Relaxed surfaces of FeCo2 (P4/mmm)

Miller indices refer to the conventional cell with roughly a = 2.8 Å, c = 8.4 Å. A slab's termination, or an adsorbate's site, needn't be the most stable one. Unless it was free, the lattice is the bulk crystal's, which may come from another functional.

A (103) slab (24 Co and 12 Fe atoms, net moment 80 μB), relaxed in r2SCAN:
36
Lattice="2.8223 0 0 0 11.987 0 0 0 24.1456" pbc="T T F"
Fe 0 5.981 7.031
Fe 0 1.988 7.055
Co 1.411 3.999 7.148
Co 1.411 11.966 7.115
Co 1.411 7.986 7.215
Co 0 9.97 7.151
Fe 0 11.972 9.032
Co 1.411 1.997 9.057
Fe 0 4.007 9.059
Co 1.411 6.006 9.064
Co 0 7.991 9.08
Co 1.411 9.976 9.107
Co 1.411 0.012 11.061
Fe 0 2.018 11.06
Co 1.411 4.01 11.076
Co 0 6.002 11.067
Co 1.411 7.994 11.091
Fe 0 9.991 11.09
Fe 0 0.028 13.056
Co 1.411 2.025 13.055
Co 0 4.018 13.078
Co 1.411 6.01 13.07
Fe 0 8.002 13.086
Co 1.411 10.008 13.084
Co 1.411 0.044 15.038
Co 0 2.029 15.066
Co 1.411 4.013 15.081
Fe 0 6.013 15.086
Co 1.411 8.023 15.088
Fe 0 10.034 15.114
Co 1.411 2.034 16.931
Co 0 0.049 16.994
Co 1.411 6.02 16.997
Co 1.411 10.04 17.03
Fe 0 4.039 17.115
Fe 0 8.031 17.09

A (110) slab (24 Co and 12 Fe atoms, net moment 80 μB), relaxed in r2SCAN:
36
Lattice="3.9913 0 0 0 8.4853 0 0 0 24.1183" pbc="T T F"
Fe 0 2.821 7.048
Fe 0 5.664 7.048
Co 1.996 4.243 7.13
Co 0 0 7.154
Co 1.996 1.376 7.155
Co 1.996 7.109 7.155
Fe 1.996 2.825 9.042
Co 0 4.243 9.047
Fe 1.996 5.66 9.042
Co 1.996 0 9.067
Co 0 1.426 9.07
Co 0 7.059 9.07
Co 0 0 11.053
Co 1.996 1.414 11.063
Fe 0 2.82 11.061
Co 1.996 4.243 11.059
Fe 0 5.665 11.061
Co 1.996 7.072 11.063
Co 1.996 0 13.065
Co 0 1.414 13.055
Fe 1.996 2.82 13.057
Co 0 4.243 13.059
Fe 1.996 5.665 13.057
Co 0 7.072 13.055
Co 1.996 1.426 15.048
Co 1.996 7.059 15.048
Co 0 0 15.052
Fe 0 2.825 15.077
Co 1.996 4.243 15.071
Fe 0 5.66 15.077
Co 1.996 0 16.965
Co 0 1.376 16.964
Co 0 4.243 16.989
Co 0 7.109 16.964
Fe 1.996 2.821 17.071
Fe 1.996 5.664 17.071

A (102) slab (40 Co and 20 Fe atoms, net moment 134.3 μB), relaxed in r2SCAN:
60
Lattice="2.8223 0 0 0 20.3825 0 0 0 25.8893" pbc="T T F"
Co 1.411 2.751 7.186
Fe 0 0.812 7.501
Fe 0 10.926 7.508
Co 1.411 9.028 7.896
Co 1.411 19.233 7.909
Co 0 7.056 8.31
Co 0 17.288 8.329
Co 1.411 5.095 8.65
Co 1.411 15.341 8.759
Fe 0 13.361 8.941
Fe 0 3.15 9.011
Co 1.411 11.393 9.38
Co 1.411 1.184 9.455
Fe 0 9.39 9.791
Fe 0 19.588 9.798
Co 1.411 7.445 10.211
Co 1.411 17.645 10.248
Co 0 5.484 10.536
Co 0 15.691 10.602
Co 1.411 3.542 11.004
Co 1.411 13.73 10.952
Fe 0 1.594 11.402
Fe 0 11.787 11.358
Co 1.411 9.819 11.746
Co 1.411 20.005 11.785
Fe 0 7.844 12.157
Fe 0 18.04 12.187
Co 1.411 5.89 12.529
Co 1.411 16.081 12.58
Co 0 3.939 12.945
Co 0 14.13 12.945
Co 1.411 12.178 13.309
Co 1.411 1.987 13.36
Fe 0 0.034 13.732
Fe 0 10.22 13.702
Co 1.411 8.255 14.104
Co 1.411 18.441 14.143
Fe 0 6.283 14.488
Fe 0 16.473 14.531
Co 1.411 4.335 14.886
Co 1.411 14.53 14.938
Co 0 12.569 15.287
Co 0 2.393 15.353
Co 1.411 10.615 15.641
Co 1.411 0.432 15.678
Fe 0 8.671 16.092
Fe 0 18.87 16.099
Co 1.411 6.694 16.434
Co 1.411 16.867 16.51
Fe 0 4.727 16.878
Fe 0 14.899 16.949
Co 1.411 12.919 17.13
Co 1.411 2.782 17.239
Co 0 0.822 17.579
Co 0 10.971 17.56
Co 1.411 9.026 17.98
Co 1.411 19.232 17.993
Fe 0 7.065 18.388
Fe 0 17.334 18.381
Co 1.411 5.126 18.703

A (001) slab (8 Co and 4 Fe atoms, net moment 26.6 μB), relaxed in r2SCAN with the first 6 atoms held:
12
Lattice="2.8223 0 0 0 2.8223 0 0 0 29.7003" pbc="T T F"
Co 1.411 1.411 11.313
Fe 0 0 12.739
Co 1.411 1.411 14.145
Co 0 0 15.555
Co 1.411 1.411 16.966
Fe 0 0 18.372
Co 0 0 7.148
Co 1.411 1.411 8.436
Fe 0 0 9.904
Co 1.411 1.411 19.762
Fe 0 0 21.249
Co 1.411 1.411 22.529
